Relaxed crystal structures

Li3HoCl6 (P321), relaxed in r2SCAN+rVV10:
{"group": "P321", "cell": {"a": 10.99, "c": 5.987}, "sites": [["Ho", "1a", 0, 0, 0], ["Ho", "2d", "1/3", "2/3", 0.4981], ["Li", "3e", 0.3381, 0, 0], ["Li", "3e", 0.6567, 0, 0], ["Li", "3f", 0.3194, 0, 0.5], ["Cl", "6g", 0.1153, 0.2305, 0.2366], ["Cl", "6g", 0.4401, 0.8942, 0.2496], ["Cl", "6g", 0.7764, 0.5615, 0.2562]]}

HoScCl6 (F222), relaxed in r2SCAN+rVV10:
{"group": "F222", "cell": {"a": 7.305, "b": 10.691, "c": 22.836}, "sites": [["Ho", "8g", 0, 0, 0.0853], ["Sc", "8h", 0.25, 0.25, 0.6701], ["Cl", "8e", 0.2404, 0, 0], ["Cl", "8j", 0.9817, 0.25, 0.25], ["Cl", "16k", 0.9972, 0.2441, 0.0946], ["Cl", "16k", 0.7448, 0.0177, 0.1654]]}

Cs3Ho2Cl9 (R-3c), relaxed in r2SCAN+rVV10:
{"group": "R-3c", "cell": {"a": 12.883, "c": 18.074}, "sites": [["Cs", "18e", 0.6619, 0, 0.25], ["Ho", "12c", 0, 0, 0.3527], ["Cl", "18e", 0.155, 0, 0.25], ["Cl", "36f", 0.1724, 0.1787, 0.4152]]}

HoYCl6 (F222), relaxed in r2SCAN+rVV10:
{"group": "F222", "cell": {"a": 7.411, "b": 11.03, "c": 23.789}, "sites": [["Ho", "8g", 0, 0, 0.0817], ["Y", "8h", 0.25, 0.25, 0.6675], ["Cl", "8e", 0.2377, 0, 0], ["Cl", "8j", 0.9886, 0.25, 0.25], ["Cl", "16k", 1.0033, 0.2369, 0.0896], ["Cl", "16k", 0.7476, 0.0116, 0.159]]}

HoInCl6 (F222), relaxed in r2SCAN+rVV10:
{"group": "F222", "cell": {"a": 7.342, "b": 10.691, "c": 22.911}, "sites": [["Ho", "8g", 0, 0, 0.085], ["In", "8h", 0.25, 0.25, 0.6698], ["Cl", "8e", 0.2391, 0, 0], ["Cl", "8j", 0.9869, 0.25, 0.25], ["Cl", "16k", 0.9986, 0.2451, 0.0928], ["Cl", "16k", 0.7459, 0.0139, 0.1655]]}

K2HoCl5 (Pnma), relaxed in r2SCAN+rVV10:
{"group": "Pnma", "cell": {"a": 12.409, "b": 8.487, "c": 7.802}, "sites": [["K", "8d", 0.6709, 0.4933, 0.5618], ["Ho", "4c", 0.5056, 0.25, 0.076], ["Cl", "4c", 0.5087, 0.25, 0.4208], ["Cl", "4c", 0.2976, 0.25, 0.1549], ["Cl", "4c", 0.6812, 0.25, 0.8835], ["Cl", "8d", 0.5717, 0.5444, 0.1685]]}

HoScBr2Cl4 (F222), relaxed in r2SCAN+rVV10:
{"group": "F222", "cell": {"a": 7.675, "b": 10.77, "c": 23.117}, "sites": [["Ho", "8g", 0, 0, 0.0844], ["Sc", "8h", 0.25, 0.25, 0.6704], ["Cl", "8e", 0.2286, 0, 0], ["Cl", "8j", 0.9693, 0.25, 0.25], ["Cl", "16k", 0.9858, 0.2419, 0.0956], ["Br", "16k", 0.7404, 0.0049, 0.1672]]}

HoInCl6 (C2), relaxed in r2SCAN+rVV10:
{"group": "C2", "cell": {"a": 6.585, "b": 11.386, "c": 6.307, "beta": 110.15}, "sites": [["Ho", "2a", 0, 0.1667, 0], ["In", "2a", 0, 0.8343, 0], ["Cl", "4c", 0.2261, 0.995, 0.2495], ["Cl", "4c", 0.2642, 0.3279, 0.2422], ["Cl", "4c", 0.748, 0.1793, 0.2449]]}

HoInCl6 (R-3), relaxed in r2SCAN+rVV10:
{"group": "R-3", "cell": {"a": 6.321, "c": 17.633}, "sites": [["Ho", "3a", 0, 0, 0], ["In", "3b", 0, 0, 0.5], ["Cl", "18f", 0.3408, 0.3421, 0.0849]]}
